Relaxed structures from a DFT study of these cases:
- the reaction O-H* + Ru(EtCp)2 → O-Ru(EtCp)* + EtCpH (Ru(EtCp)2 = bis(ethylcyclopentadienyl)ruthenium) at a full inhibitor layer of acetic acid (bound by AcOH + OH* → C2H3O2* + H2O; 6.7 per nm²), less one molecule per cell, on amorphous HfO2 with 6.7 OH per nm²
- the reaction [C2H3O2]* + Ru(EtCp)2 → EtCp* + [C2H3O2]Ru(EtCp)* (Ru(EtCp)2 = bis(ethylcyclopentadienyl)ruthenium) at a full inhibitor layer of acetic acid (bound by AcOH + OH* → C2H3O2* + H2O; 6.7 per nm²), less one molecule per cell, on amorphous HfO2 with 6.7 OH per nm²
- bis(ethylcyclopentadienyl)ruthenium adsorbed on a full inhibitor layer of acetic acid (bound by AcOH + OH* → C2H3O2* + H2O; 6.7 per nm²), less one molecule per cell, on amorphous HfO2 with 6.7 OH per nm²
- bis(ethylcyclopentadienyl)ruthenium adsorbed on a full inhibitor layer of acetic acid (bound by AcOH + OH* → C2H3O2* + H2O; 6.7 per nm²) on amorphous HfO2 with 6.7 OH per nm²

They can include metastable forms and reference structures, such as a clean host or a free molecule. Learned potentials proposed many of the starting structures, and made any amorphous part.

A slab (C21H36Hf28O70Ru), relaxed in r2SCAN+rVV10 with the first 49 atoms held:
156
Lattice="11.0452 0 0 -0.3012 10.8186 0 0 0 35" pbc="T T F"
H 3.936 6.808 6
O 4.147 7.473 6.655
H 0.503 1.544 7.021
H 2.618 3.776 7.005
O 1.034 0.885 7.479
O 1.971 3.436 7.627
H 6.892 8.544 7.691
O 1.544 9.102 7.869
O 9.528 8.735 8.066
Hf 3.057 7.979 8.209
H 4.377 10.627 8.22
O 2.018 6.307 8.3
O 4.565 9.685 8.311
O 6.901 8.257 8.61
Hf -0.088 9.996 8.559
O 10.165 4.413 8.75
Hf 2.333 1.742 8.914
O 4.261 1.958 8.916
Hf 1.026 4.792 8.981
H 6.879 6.044 8.958
O 9.872 0.572 9.287
O 6.962 5.309 9.578
O 7.571 2.533 9.751
Hf 8.725 8.243 9.782
O 1.72 0.124 9.932
Hf 5.617 9.168 10.042
O 1.548 3.061 10.13
Hf 8.717 4.309 10.109
O 3.958 7.954 10.117
Hf 5.618 2.347 10.356
O 9.403 6.454 10.389
O 10.53 9.066 10.431
O 5.564 0.263 10.567
Hf 8.797 1.012 10.78
O 7.66 9.826 10.836
O 0.983 5.385 10.872
O 5.046 4.194 10.951
O 6.887 7.56 10.973
O 9.74 2.813 11.216
Hf 6.206 5.764 11.69
O 1.466 8.172 11.661
Hf 0.733 10.249 11.7
Hf -0.152 6.857 11.828
Hf 0.517 3.438 11.92
O 7.726 4.499 11.956
O 4.279 2.079 12.061
O 6.846 1.814 12.203
Hf 3.387 7.977 12.179
O 5.192 9.052 12.168
O 9.954 0.167 12.213
O 0.988 1.488 12.325
O 4.183 6.107 12.351
O 2.805 10.173 12.541
O 10.298 5.021 12.566
Hf 5.18 0.296 12.672
Hf 4.027 3.99 12.69
O 9.394 8.088 12.775
Hf 7.399 8.684 12.764
O 2.15 3.866 13.323
O 6.785 6.815 13.444
O 6.674 10.448 13.516
Hf 7.367 3.117 13.671
O 0.391 9.888 13.676
O 5.605 4.09 13.79
Hf 10.676 1.037 13.921
O 0.432 6.835 13.905
O 10.92 3.09 14.171
O 2.997 8.137 14.232
O 8.742 1.696 14.264
O 4.292 0.407 14.55
Hf 10.262 5.097 14.533
Hf 2.202 10.051 14.634
O 8.27 4.644 14.77
Hf 10.143 8.609 14.874
O 7.939 8.721 14.857
O 1.475 1.132 15.046
Hf 7.886 0.08 15.249
Hf 1.742 3.115 15.22
O 6.489 1.776 15.307
O 9.596 10.555 15.296
Hf 7.457 6.663 15.36
O 9.459 6.734 15.412
Hf 1.855 6.849 15.448
O 3.497 5.695 15.575
O 0.891 4.96 15.668
O 0.991 8.706 15.77
O 3.667 2.868 15.996
O 5.667 7.731 15.956
O 5.733 9.943 16.173
Hf 4.873 1.234 16.305
O 6.381 5.164 16.585
C 5.438 8.77 16.616
O 2.966 10.49 16.682
Hf 4.215 4.695 17.036
O 9.683 8.661 17.116
O 1.016 2.823 17.241
H 8.65 3.178 17.168
C 6.801 4.166 17.284
O 8.099 0.483 17.367
O 7.873 7.355 17.391
O 1.842 6.906 17.535
H 0.644 0.197 17.601
O 5.918 3.339 17.632
H 8.806 4.916 17.567
C 2.731 0.227 17.74
C 8.212 4.017 17.718
C 8.846 8.061 17.823
H 3.844 8.126 17.869
C 4.816 8.615 17.964
O 6.034 0.83 18.148
H 1.021 9.485 18.064
O 3.366 1.166 18.247
C 1.118 10.556 18.225
C 7.267 0.648 18.308
C 1.433 3.309 18.314
O 2.511 4.008 18.377
O -0.006 5.969 18.392
C 1.029 6.62 18.507
H 5.431 7.903 18.519
H 4.723 9.559 18.492
O 4.394 5.637 18.678
H 8.214 3.752 18.777
H 1.265 0.029 19.263
H 10.814 2.49 19.344
C 8.96 8.156 19.32
C 0.656 3.079 19.565
H 9.709 8.89 19.609
C 7.799 0.658 19.712
H 9.264 7.173 19.686
H 8.784 0.202 19.757
H 1.826 8.164 19.789
H 7.989 8.397 19.756
C 1.485 7.13 19.855
H 7.878 1.698 20.041
H 0.376 4.05 19.977
Ru 3.732 4.496 20.148
H 2.357 6.542 20.18
H 1.285 2.569 20.294
H 7.102 0.159 20.385
H 5.685 2.519 20.463
H 0.695 7.031 20.597
C 5.021 3.143 21.045
H 3.201 1.85 21.178
C 3.681 2.785 21.428
H 6.203 5.031 21.417
C 5.289 4.467 21.544
C 3.109 3.887 22.116
C 4.092 4.947 22.168
H 4.528 7.016 22.315
H 2.106 3.947 22.512
H 2.873 6.593 22.72
C 3.914 6.272 22.83
C 4.285 6.219 24.314
H 5.328 5.921 24.441
H 3.666 5.492 24.843
H 4.148 7.192 24.788
